Relaxed structures from a DFT study of O on C's site in a stack of monoclinic HfO2(001) between Ti3AlC(001) electrodes

They can include metastable forms and reference structures, such as a clean host or a free molecule. Learned potentials proposed many of the starting structures, and made any amorphous part.

A periodic cell (Al24C15Hf60O121Ti56, net moment 1.5 μB), relaxed in r2SCAN:
276
Lattice="11.465 0 0 0.1213 11.555 0 -0.1703 -0.0264 27.0617" pbc="T T T"
Al 5.261 0.025 0.004
Ti 2.584 6.072 0.039
Al 8.372 8.836 0.016
Al 10.997 0.029 0.052
Al 8.28 3.091 0.226
Al 5.431 5.793 0.209
Al 2.534 8.807 0.177
Ti 1.062 1.577 1.824
Ti 3.89 1.577 1.833
Ti 6.868 10.212 1.828
Ti 1.105 4.418 1.877
Ti 9.707 7.318 1.935
C 2.451 0.118 1.954
C 8.195 0.105 2.025
Ti 6.728 1.509 1.999
C 11.098 2.994 2.045
Ti 3.914 4.402 2.016
Ti 6.893 7.361 1.988
C 5.421 8.762 1.992
C 11.16 8.77 2.019
Ti 4.037 10.245 2.005
Ti 9.71 10.197 1.978
Ti 9.654 1.542 2.054
C 5.366 2.996 2.071
Ti 9.731 4.486 2.131
C 2.529 5.878 2.106
C 8.27 5.882 2.08
Ti 1.06 7.272 2.054
Ti 3.994 7.304 2.132
Ti 1.126 10.228 2.075
Ti 6.817 4.445 2.23
Ti 8.099 0.024 4.101
Al 5.323 0.097 4.103
Al 11.065 0.127 4.082
Ti 2.53 0.232 4.062
Ti 5.252 2.879 4.137
Al 2.494 2.99 4.116
Al 8.247 2.974 4.146
Ti 11.222 3.04 4.142
Ti 11.071 8.689 4.117
Al 2.566 8.763 4.11
Ti 5.523 8.848 4.104
Al 8.286 8.768 4.127
Ti 2.457 5.761 4.183
Al 5.397 5.892 4.169
Al 11.134 5.88 4.176
Ti 8.328 5.981 4.215
Ti 1.133 10.223 6.037
Ti 9.652 1.535 6.124
C 2.474 0.114 6.16
C 8.188 0.108 6.182
O 5.37 2.983 6.215
C 11.093 2.993 6.24
Ti 6.839 4.399 6.186
Ti 3.978 7.328 6.157
C 5.426 8.771 6.186
C 11.148 8.768 6.221
Ti 9.707 10.195 6.167
Ti 4.063 10.275 6.203
Ti 6.702 1.469 6.276
Ti 1.087 1.586 6.269
Ti 3.934 4.409 6.266
Ti 9.729 4.482 6.263
C 2.542 5.876 6.291
Ti 1.058 7.275 6.284
Ti 6.868 7.338 6.311
Ti 3.904 1.558 6.374
C 8.247 5.878 6.378
Ti 9.675 7.352 6.424
Ti 6.885 10.194 6.373
Ti 1.109 4.417 6.458
Al 2.556 8.884 8.021
Al 11.028 0.036 8.069
Al 8.274 2.907 8.063
Al 5.378 5.826 8.165
Ti 2.261 -0.005 8.266
Ti 8.266 0.179 8.288
Al 2.605 3.074 8.297
Ti 5.402 3.077 8.323
Al 11.085 5.854 8.263
Ti 5.362 8.593 8.27
Ti 11.307 8.963 8.345
Al 5.295 0.079 8.358
Ti 11.093 2.748 8.371
Ti 2.628 6.176 8.431
Al 8.396 8.957 8.412
Ti 8.242 5.478 8.535
O 3.52 3.242 9.932
O 2.465 0.716 10.009
O 10.362 5.854 9.971
O 5.783 8.298 10.135
O 8.034 0.939 10.151
O 0.241 2.373 10.326
O 11.27 8.62 10.278
O 5.268 11.461 10.297
O 7.614 4.865 10.537
O 2.534 6.73 10.454
Hf 6.407 6.445 10.898
Hf 1.808 8.546 10.875
Hf 4.066 1.582 10.983
Hf 10.948 4.118 10.968
Hf 7.743 2.859 11.089
Hf 8.829 10.945 11.102
Hf 0.855 0.647 11.244
Hf 3.201 4.956 11.222
Hf 10.147 7.362 11.361
Hf 5.432 9.778 11.394
O 5.82 2.5 11.554
O 8.13 7.288 11.622
O 10.4 0.113 11.726
O 1.229 4.687 11.714
O 3.488 9.4 11.681
O 9.605 3.099 12.143
O 5.095 5.383 12.095
O 7.352 10.054 12.246
O 2.75 0.773 12.425
O 0.567 7.615 12.412
O 1.241 10.186 12.47
O 3.539 3.187 12.555
O 10.401 5.591 12.588
O 5.845 7.856 12.648
O 8.108 0.908 12.654
O 9.716 8.765 12.909
O 0.483 1.678 13.037
O 7.382 3.867 13.057
O 2.872 6.07 13.136
O 5.104 10.833 13.183
Hf 9.964 1.243 13.515
Hf 5.414 3.546 13.454
Hf 7.725 8.204 13.494
Hf 3.078 10.471 13.524
Hf 0.873 5.837 13.555
Hf 9.078 4.553 13.883
Hf 4.54 6.858 13.926
Hf 0.015 9.184 13.898
Hf 6.899 11.515 13.944
Hf 2.243 2.232 13.968
O 5.815 1.737 14.268
O 1.3 4.012 14.332
O 8.228 6.4 14.273
O 3.579 8.633 14.292
O 10.584 11.017 14.335
O 10.004 2.888 14.841
O 5.462 5.167 14.839
O 0.919 7.477 14.946
O 7.801 9.813 14.876
O 3.109 0.521 14.969
O 8.48 0.81 15.198
O 3.902 3.119 15.174
O 10.826 5.429 15.181
O 6.27 7.75 15.202
O 1.66 10.045 15.164
O 8.074 4.269 15.718
O 10.361 8.829 15.674
O 1.149 1.91 15.771
O 3.574 6.58 15.818
O 5.918 11.223 15.816
Hf 4.788 1.43 16.142
Hf 0.238 3.742 16.133
Hf 7.15 6.068 16.13
Hf 9.488 10.67 16.125
Hf 2.582 8.35 16.152
Hf 8.54 2.451 16.528
Hf 1.642 0.11 16.584
Hf 3.982 4.732 16.553
Hf 10.891 7.057 16.553
Hf 6.324 9.373 16.563
O 6.531 2.178 16.895
O 1.974 4.475 16.908
O 4.314 9.117 16.907
O 8.881 6.722 16.962
O 11.223 11.319 16.954
O 10.423 2.711 17.472
O 5.88 5.037 17.509
O 1.319 7.325 17.542
O 8.223 9.648 17.523
O 3.544 0.399 17.554
O 8.827 0.564 17.779
O 4.258 2.857 17.775
O 11.177 5.185 17.804
O 6.618 7.496 17.809
O 2.057 9.788 17.83
O 1.269 1.112 18.408
O 8.168 3.502 18.353
O 3.626 5.689 18.446
O 10.518 8.123 18.362
O 5.955 10.34 18.43
Hf 10.718 0.831 18.745
Hf 6.164 3.16 18.733
Hf 1.612 5.451 18.769
Hf 8.51 7.786 18.781
Hf 3.954 10.077 18.788
Hf 3.013 1.818 19.186
Hf 9.888 4.184 19.161
Hf 5.357 6.473 19.194
Hf 0.78 8.759 19.204
Hf 7.696 11.088 19.177
O 6.637 1.345 19.528
O 2.006 3.583 19.506
O 4.351 8.235 19.541
O 11.365 10.592 19.619
O 9.063 6.036 19.677
O 10.771 2.502 20.042
O 1.676 7.082 20.14
O 3.905 0.138 20.153
O 6.282 4.778 20.164
O 8.588 9.409 20.159
O 4.695 2.742 20.347
O 9.26 0.408 20.369
O 0.144 5.029 20.45
O 7.027 7.356 20.416
O 2.467 9.645 20.537
O 8.797 3.853 20.952
O 11.151 8.416 21.013
O 6.655 10.809 21.012
O 1.97 1.484 21.077
O 4.373 6.179 21.064
Hf 5.538 1.012 21.336
Hf 1.007 3.307 21.341
Hf 7.927 5.66 21.441
Hf 3.406 7.946 21.438
Hf 10.297 10.289 21.404
Hf 9.244 2.049 21.72
Hf 4.86 4.327 21.795
Hf 0.236 6.642 21.824
Hf 7.111 8.998 21.831
Hf 2.473 11.227 21.922
O 2.806 3.955 22.11
O 7.286 1.642 22.223
O 5.097 8.739 22.206
O 0.517 10.898 22.38
O 11.138 2.28 22.513
O 9.735 5.963 22.508
O 2.108 6.86 22.673
O 4.246 0.035 22.783
O 6.686 4.639 22.834
O 9.071 9.225 22.766
O 9.563 0.23 22.942
O 5.033 2.456 22.89
O 7.43 7.197 22.971
O 0.543 4.726 23.131
O 2.848 9.339 23.29
O 8.862 3.144 23.574
O 11.326 7.763 23.614
O 4.435 5.31 23.669
O 6.784 10.076 23.676
O 1.941 0.71 23.87
Hf 2.486 4.879 23.924
Hf -0.065 0.847 23.972
Hf 6.976 2.542 24.082
Hf 9.314 7.378 24.058
Hf 4.804 9.787 24.109
Hf 3.775 1.585 24.321
Hf 10.312 4.297 24.282
Hf 6.136 6.177 24.428
Hf 8.65 10.672 24.377
Hf 1.617 8.145 24.499
O 5.329 7.979 24.872
O 7.621 0.815 24.959
O 2.648 3.205 25.014
O 8.167 5.977 25.022
O 11.132 2.597 25.057
O 2.242 6.394 25.177
O 5.355 2.371 25.302
O 10.567 11.235 25.312
O 9.044 8.858 25.42
O 4.293 11.449 25.408
Al 2.395 3.032 26.937
Ti 5.16 8.487 26.906
Ti 2.517 11.428 26.921
Ti 7.904 0.368 26.986
Ti 10.859 3.019 26.96
Ti 7.976 5.676 26.983
Al 10.878 5.813 26.953
Ti 11.024 8.716 26.98
Ti 5.445 3.095 27.055

A periodic cell (Al24C15Hf60O121Ti56, net moment 0.4 μB), relaxed in r2SCAN:
276
Lattice="11.465 0 0 0.1213 11.555 0 -0.1703 -0.0264 27.0617" pbc="T T T"
Al 5.303 0.035 -0.002
Ti 2.633 6.085 0.041
Al 8.412 8.848 0.025
Al 11.038 0.043 0.058
Al 8.326 3.099 0.221
Al 5.482 5.81 0.211
Al 2.582 8.82 0.177
Ti 1.111 1.593 1.827
Ti 3.942 1.587 1.83
Ti 6.912 10.235 1.841
Ti 1.152 4.436 1.885
Ti 9.76 7.33 1.941
C 2.5 0.134 1.96
C 8.243 0.121 2.045
Ti 6.783 1.529 1.993
C 11.147 3.009 2.05
Ti 3.963 4.415 2.008
Ti 6.945 7.378 1.999
C 5.47 8.777 1.991
C 11.209 8.786 2.02
Ti 9.754 10.21 1.988
Ti 4.082 10.258 2.008
Ti 9.705 1.554 2.059
C 5.415 3.011 2.059
Ti 9.776 4.497 2.134
C 2.58 5.892 2.109
C 8.32 5.897 2.071
Ti 1.116 7.292 2.062
Ti 4.048 7.314 2.136
Ti 1.172 10.248 2.082
Ti 6.866 4.461 2.213
Al 5.384 0.121 4.113
Ti 8.151 0.063 4.128
Al 11.113 0.146 4.097
Ti 2.584 0.244 4.067
Ti 5.329 2.902 4.122
Al 2.558 3.005 4.122
Ti 11.271 3.05 4.15
Ti 11.126 8.713 4.115
Al 2.621 8.783 4.109
Al 8.338 8.79 4.131
Ti 5.572 8.878 4.107
Al 8.294 2.993 4.157
Ti 2.525 5.775 4.186
Al 5.455 5.9 4.18
Al 11.189 5.889 4.181
Ti 8.378 5.98 4.212
Ti 1.19 10.244 6.039
Ti 9.702 1.563 6.148
O 5.436 2.98 6.145
Ti 4.027 7.364 6.15
C 2.54 0.143 6.167
C 8.241 0.13 6.231
C 5.486 8.8 6.186
C 11.21 8.782 6.213
Ti 9.751 10.201 6.184
Ti 4.115 10.296 6.215
Ti 1.146 1.601 6.272
C 11.16 3.014 6.252
Ti 4.04 4.406 6.328
Ti 6.881 4.397 6.298
Ti 9.77 4.484 6.282
C 2.618 5.875 6.29
Ti 1.13 7.29 6.274
Ti 6.951 7.391 6.286
Ti 6.782 1.529 6.392
Ti 3.993 1.575 6.428
C 8.295 5.887 6.368
Ti 9.742 7.359 6.393
Ti 6.927 10.242 6.415
Ti 1.182 4.425 6.467
Al 2.61 8.897 8.03
Al 11.079 0.05 8.08
Al 5.433 5.955 8.062
Al 8.405 2.949 8.17
Ti 2.305 0.011 8.266
Al 2.71 3.074 8.303
Al 11.124 5.864 8.257
Ti 5.423 8.639 8.267
Ti 11.377 8.964 8.329
Al 5.319 0.074 8.384
Ti 8.304 0.212 8.371
Ti 11.17 2.754 8.383
Ti 2.691 6.188 8.423
Ti 8.306 5.614 8.516
Al 8.472 8.89 8.469
Ti 5.694 3.672 9.245
O 10.218 5.847 9.92
O 2.437 0.702 10.028
O 3.436 3.273 10.008
O 5.688 8.252 10.152
O 7.988 0.642 10.27
O 7.282 4.66 10.346
O 11.293 8.645 10.254
O 5.222 11.503 10.299
O 0.26 2.405 10.355
O 2.57 6.731 10.46
Hf 10.88 4.13 10.949
Hf 6.342 6.42 10.885
Hf 1.805 8.535 10.887
Hf 3.983 1.572 11.015
Hf 7.8 2.583 11.135
Hf 8.96 10.581 11.05
Hf 0.796 0.658 11.24
O 5.768 2.588 11.343
Hf 3.156 4.97 11.286
Hf 10.079 7.392 11.285
Hf 5.415 9.798 11.37
O 10.35 0.108 11.715
O 1.167 4.719 11.7
O 8.077 7.079 11.694
O 3.47 9.419 11.675
O 9.615 3.085 12.162
O 5.046 5.42 12.182
O 7.329 10.052 12.21
O 2.705 0.773 12.445
O 0.492 7.607 12.391
O 1.216 10.165 12.464
O 3.532 3.175 12.582
O 10.34 5.587 12.567
O 8.032 1.045 12.717
O 5.812 7.879 12.659
O 9.649 8.852 12.78
O 7.359 3.844 13.011
O 0.448 1.651 13.055
O 2.811 6.073 13.162
O 5.08 10.838 13.159
Hf 9.924 1.224 13.514
Hf 5.408 3.57 13.452
Hf 0.801 5.831 13.544
Hf 7.675 8.171 13.488
Hf 3.051 10.461 13.52
Hf 9.039 4.539 13.871
Hf 4.511 6.85 13.931
Hf 11.439 9.173 13.872
Hf 6.882 11.516 13.92
Hf 2.206 2.225 13.982
O 5.755 1.733 14.221
O 1.253 4.002 14.32
O 8.213 6.397 14.306
O 3.547 8.628 14.286
O 10.547 10.992 14.327
O 9.962 2.873 14.846
O 5.434 5.145 14.85
O 0.88 7.473 14.933
O 7.758 9.793 14.854
O 3.077 0.504 14.974
O 8.453 0.776 15.212
O 3.863 3.11 15.188
O 10.788 5.419 15.173
O 6.236 7.727 15.203
O 1.615 10.031 15.153
O 10.29 8.789 15.62
O 8.029 4.249 15.706
O 1.12 1.902 15.78
O 3.551 6.574 15.821
O 5.891 11.22 15.792
Hf 4.758 1.422 16.13
Hf 0.206 3.734 16.129
Hf 7.13 6.056 16.139
Hf 2.551 8.341 16.143
Hf 9.46 10.647 16.118
Hf 8.514 2.436 16.523
Hf 10.86 7.048 16.544
Hf 6.293 9.371 16.547
Hf 1.615 0.095 16.582
Hf 3.953 4.722 16.557
O 6.501 2.168 16.883
O 1.943 4.47 16.903
O 4.285 9.114 16.897
O 8.859 6.697 16.977
O 11.194 11.294 16.951
O 3.52 0.393 17.549
O 10.397 2.7 17.47
O 5.853 5.029 17.515
O 1.288 7.317 17.532
O 8.192 9.636 17.51
O 8.805 0.553 17.782
O 4.235 2.85 17.777
O 11.149 5.178 17.799
O 6.595 7.49 17.809
O 2.033 9.78 17.825
O 8.144 3.496 18.345
O 10.491 8.137 18.339
O 1.245 1.1 18.405
O 3.599 5.684 18.448
O 5.931 10.34 18.414
Hf 10.694 0.824 18.741
Hf 6.139 3.153 18.729
Hf 1.586 5.444 18.765
Hf 8.486 7.781 18.779
Hf 3.932 10.072 18.782
Hf 2.991 1.81 19.183
Hf 9.864 4.177 19.156
Hf 5.334 6.465 19.192
Hf 0.755 8.754 19.198
Hf 7.672 11.081 19.171
O 6.619 1.339 19.524
O 1.985 3.576 19.502
O 4.335 8.232 19.539
O 11.352 10.589 19.62
O 9.05 6.034 19.677
O 10.75 2.496 20.037
O 3.888 0.133 20.148
O 1.656 7.079 20.133
O 6.265 4.773 20.164
O 8.567 9.406 20.152
O 4.676 2.737 20.346
O 9.244 0.401 20.369
O 0.128 5.023 20.448
O 7.009 7.35 20.417
O 2.45 9.641 20.537
O 8.779 3.849 20.949
O 11.127 8.409 21.003
O 6.631 10.801 21.003
O 1.956 1.48 21.076
O 4.355 6.175 21.063
Hf 5.522 1.008 21.332
Hf 0.993 3.304 21.341
Hf 7.916 5.658 21.439
Hf 3.392 7.944 21.436
Hf 10.288 10.289 21.403
Hf 9.236 2.045 21.715
Hf 4.846 4.325 21.796
Hf 0.224 6.639 21.819
Hf 7.094 8.996 21.827
Hf 2.459 11.225 21.923
O 2.791 3.955 22.112
O 7.275 1.632 22.218
O 5.083 8.732 22.209
O 0.506 10.892 22.388
O 11.132 2.266 22.503
O 9.725 5.969 22.501
O 2.095 6.856 22.67
O 4.233 0.032 22.782
O 6.678 4.635 22.831
O 9.056 9.227 22.759
O 9.555 0.229 22.943
O 5.025 2.454 22.887
O 7.422 7.196 22.974
O 0.52 4.728 23.141
O 2.839 9.336 23.294
O 8.858 3.142 23.568
O 11.32 7.772 23.604
O 4.431 5.311 23.671
O 6.772 10.086 23.668
O 1.933 0.717 23.872
Hf 2.471 4.883 23.923
Hf -0.074 0.856 23.978
Hf 9.312 7.394 24.046
Hf 6.973 2.538 24.073
Hf 4.795 9.78 24.114
Hf 3.771 1.587 24.321
Hf 10.277 4.323 24.301
Hf 6.145 6.164 24.428
Hf 8.635 10.677 24.371
Hf 1.61 8.144 24.503
O 5.351 7.976 24.872
O 7.62 0.82 24.966
O 11.125 2.619 25.05
O 2.655 3.212 25.017
O 8.213 5.936 24.991
O 2.264 6.403 25.178
O 5.357 2.376 25.299
O 10.543 11.263 25.328
O 9.029 8.865 25.408
O 4.305 11.457 25.411
Al 2.433 3.045 26.941
Ti 5.207 8.498 26.906
Ti 2.555 11.442 26.925
Ti 7.954 0.372 26.993
Ti 10.9 3.037 26.961
Ti 5.488 3.113 27.043
Ti 8.03 5.683 26.973
Al 10.927 5.833 26.964
Ti 11.074 8.731 26.989
